Relaxed point defects in Ga10Si2O19 (Cmc21)

Each is one defect in a periodic cell, named by the atoms that it adds and removes. Nearby atoms may have rearranged, and its site needn't be the most stable one. Unless it was free, the lattice is the bulk crystal's, which may come from another functional.

One interstitial Ne atom (Ga40NeO76Si8, charge +2, atomic moments summing to 1.7 μB), loosely relaxed in r2SCAN:
125
Lattice="6.1185 0 7.7948 -6.1185 0 7.7948 3.0592 -15.3453 0" pbc="T T T"
O 3.04 -12.818 0.846
O 0.025 -0.783 0.938
Ga 1.556 -9.438 1.466
O -0.019 -3.101 2.067
Ne 4.589 -14.366 2.197
O 3.044 -10.433 2.199
Ga 3.061 -12.176 2.668
Si 3.057 -7.389 2.878
O 1.6 -8.205 3.025
Ga 3.069 -4.358 3.017
O -1.569 -0.956 3.034
O 1.584 -1.192 3.111
O 1.531 -12.669 3.495
Si -0.004 -3.745 3.549
O 4.587 -12.438 3.612
O -1.337 -4.689 3.769
O 1.349 -4.655 3.781
Ga 0.01 -0.78 3.905
Ga 0.001 -8.68 3.955
Ga 3.084 -1.082 4.151
O 3.061 -6.586 4.393
O 6.101 -14.687 4.713
O 3.095 -14.528 4.704
O -0.046 -2.533 4.717
O 0.009 -14.712 4.778
O -3.06 -2.765 4.791
O 3.124 -2.779 4.825
O 0.005 -7.077 4.974
Ga 1.523 -13.513 5.23
Ga 4.63 -13.482 5.246
Ga -1.495 -5.887 5.379
Ga 1.501 -5.879 5.384
Ga 4.625 -5.875 5.376
O 0.013 -12.371 5.767
O 6.147 -12.386 5.808
O 0 -9.348 5.795
O 6.117 -9.342 5.791
O 3.055 -12.323 6.02
O 0.005 -4.877 6.136
O -3.057 -5.113 6.5
O 3.06 -5.124 6.512
Ga 0.007 -3.11 6.523
Ga -3.049 -3.221 6.553
Ga 3.073 -3.238 6.58
Si 0.001 -7.938 6.769
Si 6.119 -7.935 6.768
O 1.513 -14.463 6.911
O 4.638 -14.452 6.921
O 7.612 -14.472 6.929
Ga 0.003 -10.973 6.907
Ga 6.123 -10.963 6.909
O -1.456 -7.118 6.923
O 1.46 -7.124 6.924
O 4.665 -7.116 6.923
O -1.474 -14.418 6.955
O -4.585 -2.612 7.343
O -1.52 -2.606 7.349
O 1.539 -2.599 7.348
O 4.603 -2.604 7.361
Si -3.061 -11.612 7.469
Si 3.058 -11.613 7.471
O -1.711 -10.682 7.675
O 1.719 -10.671 7.668
O 4.401 -10.677 7.666
O 7.842 -10.661 7.655
Ga -3.057 -14.585 7.809
Ga 3.076 -14.585 7.808
Ga 3.062 -6.663 7.858
Ga -3.06 -6.643 7.856
Ga 0.039 -14.256 7.972
Ga 6.124 -14.237 7.966
O 0 -8.732 8.279
O 6.115 -8.742 8.277
O 3.061 -12.836 8.628
O 0.028 -12.6 8.74
O 6.114 -12.587 8.716
O 0.009 -0.771 8.732
O -3.048 -0.638 8.694
O 3.076 -0.612 8.708
O 3.061 -8.266 8.865
O -3.06 -8.245 8.862
Ga -4.558 -1.893 9.127
Ga -1.538 -1.865 9.128
Ga 1.552 -1.859 9.128
Ga 4.6 -1.868 9.139
Ga 1.561 -9.45 9.272
Ga 4.554 -9.458 9.276
Ga -1.563 -9.438 9.265
O -3.035 -3.045 9.57
O 3.067 -3.008 9.602
O -3.063 -5.985 9.702
O 3.065 -5.993 9.7
O 0.017 -3.068 9.865
O 3.06 -10.471 10.012
Ga 3.063 -12.233 10.443
O 0.012 -10.186 10.375
O 6.113 -10.212 10.387
Ga 0.009 -12.075 10.487
Ga 6.118 -12.11 10.468
Si 3.063 -7.393 10.682
O -1.607 -8.209 10.825
O 1.608 -8.207 10.824
O 4.515 -8.214 10.826
Ga 3.068 -4.361 10.806
O -1.582 -0.971 10.827
O 1.606 -0.948 10.815
O 1.534 -12.673 11.3
O 4.594 -12.696 11.29
Si 0.011 -3.741 11.335
O -1.325 -4.679 11.548
O 1.35 -4.674 11.557
Ga 0.012 -0.751 11.646
Ga 0 -8.67 11.746
Ga 3.072 -1.075 11.907
O 3.06 -6.598 12.194
O 0.019 -2.507 12.477
O 3.069 -14.572 12.576
O 0.003 -7.069 12.768
Ga 1.503 -13.534 13.03
Ga 4.619 -13.514 13.046
Ga 1.5 -5.873 13.175
O 3.067 -12.323 13.811
O -0.001 -4.854 13.908
Ga 0.003 -3.081 14.289
O 1.451 -7.109 14.725

One interstitial Ne atom (Ga40NeO76Si8, charge +1, atomic moments summing to 0.9 μB), loosely relaxed in r2SCAN:
125
Lattice="6.1185 0 7.7948 -6.1185 0 7.7948 3.0592 -15.3453 0" pbc="T T T"
O 3.041 -12.812 0.847
O 0.028 -0.778 0.937
Ga 1.56 -9.438 1.47
O -0.027 -3.106 2.066
O 3.041 -10.428 2.203
Ga 3.062 -12.176 2.667
Si 3.057 -7.383 2.883
O 1.599 -8.202 3.029
Ga 3.069 -4.332 3.036
O -1.562 -0.958 3.045
O 1.574 -1.215 3.123
O 1.527 -12.654 3.487
Si -0.005 -3.738 3.547
O 4.588 -12.396 3.621
O -1.335 -4.694 3.776
O 1.347 -4.654 3.792
Ga 0.012 -0.785 3.904
Ga 0.002 -8.687 3.962
Ga 3.083 -1.068 4.139
O 3.06 -6.593 4.402
O 6.098 -14.669 4.678
O 3.097 -14.513 4.674
O -0.056 -2.543 4.728
O 0.009 -14.696 4.756
O -3.059 -2.762 4.789
O 3.13 -2.775 4.823
O 0.006 -7.083 4.976
Ga 1.512 -13.523 5.22
Ga 4.64 -13.49 5.24
Ga -1.492 -5.885 5.385
Ga 1.499 -5.876 5.388
Ga 4.627 -5.875 5.379
O 0.014 -12.367 5.759
O 6.151 -12.389 5.81
O 0 -9.355 5.805
O 6.12 -9.349 5.802
O 3.053 -12.313 6.018
O 0.004 -4.89 6.152
O -3.057 -5.115 6.5
O 3.061 -5.124 6.513
Ga 0.006 -3.119 6.531
Ga -3.048 -3.211 6.556
Ga 3.074 -3.225 6.583
Si 0.002 -7.942 6.772
Si 6.12 -7.939 6.77
O 1.525 -14.461 6.898
O 4.628 -14.453 6.909
O 7.621 -14.473 6.915
O -1.486 -14.41 6.944
Ga 0.004 -10.999 6.922
Ga 6.124 -10.986 6.924
O -1.458 -7.125 6.926
O 1.463 -7.13 6.928
O 4.665 -7.121 6.926
O -4.587 -2.63 7.347
O -1.517 -2.618 7.355
O 1.535 -2.611 7.352
O 4.607 -2.617 7.366
Si -3.059 -11.612 7.464
Si 3.058 -11.614 7.466
O -1.708 -10.68 7.684
O 1.72 -10.669 7.679
O 4.4 -10.673 7.676
O 7.844 -10.658 7.664
Ga -3.057 -14.586 7.801
Ga 3.076 -14.583 7.805
Ga 3.062 -6.654 7.864
Ga -3.059 -6.634 7.864
Ga 0.038 -14.299 7.951
Ga 6.125 -14.279 7.953
O -0.001 -8.728 8.284
O 6.115 -8.742 8.281
O 3.062 -12.829 8.629
O 0.026 -12.617 8.717
O 6.116 -12.603 8.696
O 0.008 -0.766 8.733
O -3.055 -0.654 8.668
O 3.073 -0.629 8.685
O 3.063 -8.258 8.87
O -3.059 -8.238 8.866
Ga -4.54 -1.872 9.125
Ga -1.562 -1.833 9.126
Ga 1.57 -1.832 9.126
Ga 4.579 -1.835 9.136
Ga 4.553 -9.456 9.28
Ga -1.566 -9.44 9.271
Ga 1.564 -9.447 9.275
O -3.033 -3.052 9.566
O 3.068 -3.011 9.598
O -3.063 -5.978 9.712
O 3.066 -5.987 9.709
O 0.014 -3.071 9.864
Ne -1.515 -14.37 9.982
O 3.06 -10.462 10.02
Ga 3.061 -12.227 10.443
Ga 6.114 -12.123 10.449
O 0.016 -10.186 10.367
O 6.114 -10.212 10.384
Ga 0.005 -12.089 10.465
Si 3.062 -7.388 10.686
O -1.607 -8.205 10.828
O 1.608 -8.204 10.829
O 4.515 -8.212 10.83
Ga 3.069 -4.338 10.821
O -1.574 -0.972 10.836
O 1.597 -0.957 10.828
O 1.531 -12.656 11.293
O 4.592 -12.677 11.286
Si 0.012 -3.737 11.332
O -1.322 -4.684 11.554
O 1.349 -4.678 11.564
Ga 0.011 -0.755 11.65
Ga 0 -8.681 11.752
Ga 3.073 -1.059 11.903
O 3.061 -6.604 12.203
O 0.019 -2.519 12.487
O 3.068 -14.558 12.558
O 0.004 -7.077 12.769
Ga 1.492 -13.542 13.023
Ga 4.63 -13.522 13.037
Ga 1.498 -5.872 13.178
O 3.067 -12.308 13.806
O -0.002 -4.868 13.921
Ga 0.003 -3.092 14.297
O 1.453 -7.113 14.729

One interstitial Ne atom (Ga80NeO152Si16), relaxed in r2SCAN:
249
Lattice="12.237 0 -7.7948 12.237 0 7.7948 3.0592 -15.3453 0" pbc="T T T"
O 15.295 -12.801 -6.981
O 12.238 -0.778 -6.906
O 15.299 -8.257 -6.707
Ga 10.659 -1.81 -6.475
Ga 13.817 -1.81 -6.473
Ga 13.803 -9.462 -6.302
O 15.298 -3.028 -6.006
O 15.297 -5.99 -5.86
O 12.238 -3.089 -5.727
O 15.297 -10.453 -5.545
Ga 15.293 -12.23 -5.171
Ga 12.235 -12.146 -5.154
Ga 18.353 -12.146 -5.153
O 12.238 -10.227 -5.195
O 18.356 -10.227 -5.191
Si 9.177 -7.398 -4.894
Si 15.297 -7.398 -4.895
O 7.678 -0.982 -4.754
O 10.675 -0.984 -4.754
O 13.796 -0.982 -4.754
O 16.794 -0.983 -4.755
O 10.635 -8.221 -4.748
O 13.84 -8.222 -4.747
O 16.754 -8.22 -4.747
Ga 9.178 -4.307 -4.747
Ga 15.297 -4.307 -4.748
O 10.702 -12.71 -4.346
O 13.768 -12.709 -4.344
O 16.82 -12.71 -4.346
O 19.886 -12.708 -4.344
Si 12.238 -3.743 -4.258
Si 18.357 -3.741 -4.258
O 7.456 -4.69 -4.016
O 10.901 -4.693 -4.018
O 13.574 -4.692 -4.016
O 17.02 -4.69 -4.018
Ga 12.235 -0.776 -3.9
Ga 18.354 -0.775 -3.901
Ga 12.238 -8.705 -3.815
Ga 18.356 -8.702 -3.811
Ga 9.176 -1.035 -3.715
Ga 15.295 -1.034 -3.716
O 9.176 -6.627 -3.372
O 15.296 -6.627 -3.372
O 6.12 -2.545 -3.083
O 12.238 -2.548 -3.083
O 18.356 -2.545 -3.082
O 12.236 -14.693 -3.048
O 18.355 -14.693 -3.049
O 9.177 -14.568 -3.009
O 15.294 -14.569 -3.01
O 21.413 -14.568 -3.01
O 9.18 -2.76 -3.024
O 15.297 -2.76 -3.023
O 6.119 -7.09 -2.809
O 12.236 -7.094 -2.81
O 18.356 -7.089 -2.808
Ga 7.599 -13.535 -2.578
Ga 10.755 -13.535 -2.58
Ga 13.716 -13.535 -2.578
Ga 16.873 -13.536 -2.581
Ga 19.835 -13.535 -2.578
Ga 22.991 -13.535 -2.58
Ga 7.613 -5.884 -2.402
Ga 10.74 -5.892 -2.406
Ga 13.731 -5.89 -2.405
Ga 16.859 -5.887 -2.405
Ga 19.849 -5.883 -2.401
O 6.116 -12.318 -2.111
O 12.235 -12.318 -2.109
O 18.353 -12.318 -2.111
O 6.118 -9.357 -1.962
O 12.236 -9.361 -1.97
O 18.355 -9.357 -1.962
O 9.176 -12.258 -1.832
O 15.297 -12.258 -1.832
O 21.414 -12.257 -1.831
O 6.118 -4.894 -1.646
O 12.235 -4.9 -1.645
O 18.352 -4.894 -1.646
O 3.06 -5.119 -1.294
O 9.179 -5.122 -1.292
O 15.292 -5.121 -1.293
O 21.413 -5.119 -1.293
Ga 3.062 -3.2 -1.255
Ga 9.181 -3.203 -1.254
Ga 15.297 -3.203 -1.253
Ga 21.416 -3.2 -1.253
Ga 6.122 -3.117 -1.272
Ga 12.239 -3.12 -1.273
Ga 18.357 -3.116 -1.272
Si 12.236 -7.957 -1.003
Si 6.119 -7.95 -0.997
Si 18.355 -7.95 -0.996
Si 24.474 -7.948 -0.996
O 4.621 -14.364 -0.859
O 7.618 -14.365 -0.858
O 10.739 -14.365 -0.859
O 13.737 -14.365 -0.859
O 16.858 -14.365 -0.86
O 19.855 -14.365 -0.859
O 22.976 -14.364 -0.859
O 25.973 -14.365 -0.859
Ga 6.117 -11.04 -0.851
Ga 18.355 -11.04 -0.852
Ga 24.473 -11.04 -0.851
O 4.661 -7.127 -0.85
O 10.776 -7.137 -0.856
O 13.696 -7.136 -0.855
Ga 12.236 -11.039 -0.85
O 7.575 -7.126 -0.847
O 16.897 -7.127 -0.849
O 19.811 -7.125 -0.847
O 23.016 -7.125 -0.849
Si 3.058 -11.605 -0.362
Si 9.175 -11.607 -0.362
Si 15.296 -11.606 -0.362
Si 21.413 -11.606 -0.362
O 1.531 -2.636 -0.444
O 4.596 -2.637 -0.446
O 7.648 -2.638 -0.446
O 10.714 -2.642 -0.443
O 13.763 -2.641 -0.444
O 16.83 -2.638 -0.446
O 19.883 -2.636 -0.446
O 22.948 -2.637 -0.444
O 4.395 -10.656 -0.12
O 7.84 -10.656 -0.12
O 10.512 -10.659 -0.121
O 13.961 -10.658 -0.121
O 16.633 -10.656 -0.12
O 20.077 -10.656 -0.121
O 22.75 -10.656 -0.122
O 26.196 -10.656 -0.121
Ga 3.061 -14.572 -0.005
Ga 9.179 -14.572 -0.005
Ga 15.298 -14.571 -0.006
Ga 21.416 -14.572 -0.005
Ga 3.06 -6.643 0.087
Ga 9.177 -6.647 0.088
Ga 15.294 -6.646 0.086
Ga 21.413 -6.644 0.087
Ga 6.12 -14.312 0.18
Ga 12.238 -14.313 0.18
Ga 18.357 -14.313 0.18
Ga 24.475 -14.313 0.18
O 6.12 -8.721 0.526
O 12.238 -8.731 0.52
O 18.356 -8.721 0.526
O 24.475 -8.72 0.525
O 9.176 -12.801 0.814
O 15.297 -12.801 0.813
O 21.414 -12.801 0.813
O 9.179 -0.654 0.849
O 15.296 -0.654 0.85
O 6.118 -12.587 0.872
O 12.236 -12.588 0.871
O 18.355 -12.588 0.871
O 24.473 -12.587 0.871
O 6.12 -0.778 0.888
O 12.238 -0.777 0.886
O 18.356 -0.778 0.888
O 3.06 -0.652 0.852
O 21.415 -0.652 0.852
O 9.179 -8.258 1.09
O 15.297 -8.256 1.093
O 21.414 -8.258 1.088
Ga 4.542 -1.81 1.318
Ga 7.697 -1.811 1.32
Ga 10.661 -1.809 1.321
Ga 13.814 -1.809 1.323
Ga 16.778 -1.811 1.319
Ga 19.934 -1.811 1.321
Ne 12.243 -5.93 1.434
Ga 4.556 -9.461 1.493
Ga 7.683 -9.462 1.494
Ga 10.674 -9.463 1.492
Ga 13.801 -9.464 1.493
Ga 16.793 -9.461 1.494
Ga 19.92 -9.463 1.494
Ga 22.91 -9.461 1.491
O 9.18 -3.026 1.788
O 15.296 -3.027 1.788
O 21.415 -3.028 1.789
O 9.179 -5.989 1.938
O 15.295 -5.989 1.936
O 21.414 -5.991 1.935
O 6.12 -3.089 2.068
O 12.237 -3.079 2.076
O 18.356 -3.089 2.068
O 21.415 -10.453 2.25
O 9.178 -10.452 2.251
O 15.296 -10.452 2.25
Ga 9.175 -12.23 2.624
Ga 15.294 -12.23 2.624
Ga 21.412 -12.231 2.624
Ga 12.234 -12.146 2.641
Ga 18.353 -12.147 2.641
O 12.236 -10.226 2.605
O 18.356 -10.228 2.604
Si 9.179 -7.397 2.902
Si 15.296 -7.398 2.9
O 7.722 -8.221 3.05
O 10.636 -8.22 3.048
O 13.837 -8.22 3.048
O 16.753 -8.221 3.049
O 19.957 -8.222 3.049
Ga 9.179 -4.301 3.05
Ga 15.296 -4.304 3.049
O 7.678 -0.98 3.04
O 10.674 -0.977 3.04
O 13.797 -0.977 3.041
O 16.794 -0.982 3.039
O 10.701 -12.708 3.449
O 16.82 -12.709 3.449
O 13.767 -12.707 3.451
O 19.886 -12.709 3.451
Si 12.237 -3.732 3.543
Si 18.356 -3.741 3.537
O 7.456 -4.689 3.78
O 10.9 -4.682 3.785
O 13.574 -4.681 3.786
O 17.019 -4.69 3.777
Ga 12.235 -0.773 3.892
Ga 18.354 -0.775 3.894
Ga 12.238 -8.7 3.986
Ga 18.356 -8.703 3.985
Ga 9.176 -1.032 4.079
Ga 15.295 -1.032 4.079
O 9.178 -6.621 4.423
O 15.294 -6.623 4.423
O 12.235 -14.691 4.747
O 18.355 -14.691 4.747
O 12.237 -2.54 4.72
O 15.295 -14.566 4.785
O 9.177 -2.757 4.772
O 15.301 -2.757 4.771
O 12.237 -7.086 4.987
Ga 13.717 -13.534 5.216
Ga 16.873 -13.535 5.215
Ga 10.742 -5.883 5.392
Ga 13.732 -5.881 5.394
Ga 16.86 -5.887 5.389
O 12.235 -12.317 5.684
O 12.236 -9.355 5.834
O 15.296 -12.256 5.964
O 12.236 -4.891 6.151
Ga 12.24 -3.113 6.528
O 13.694 -7.124 6.947
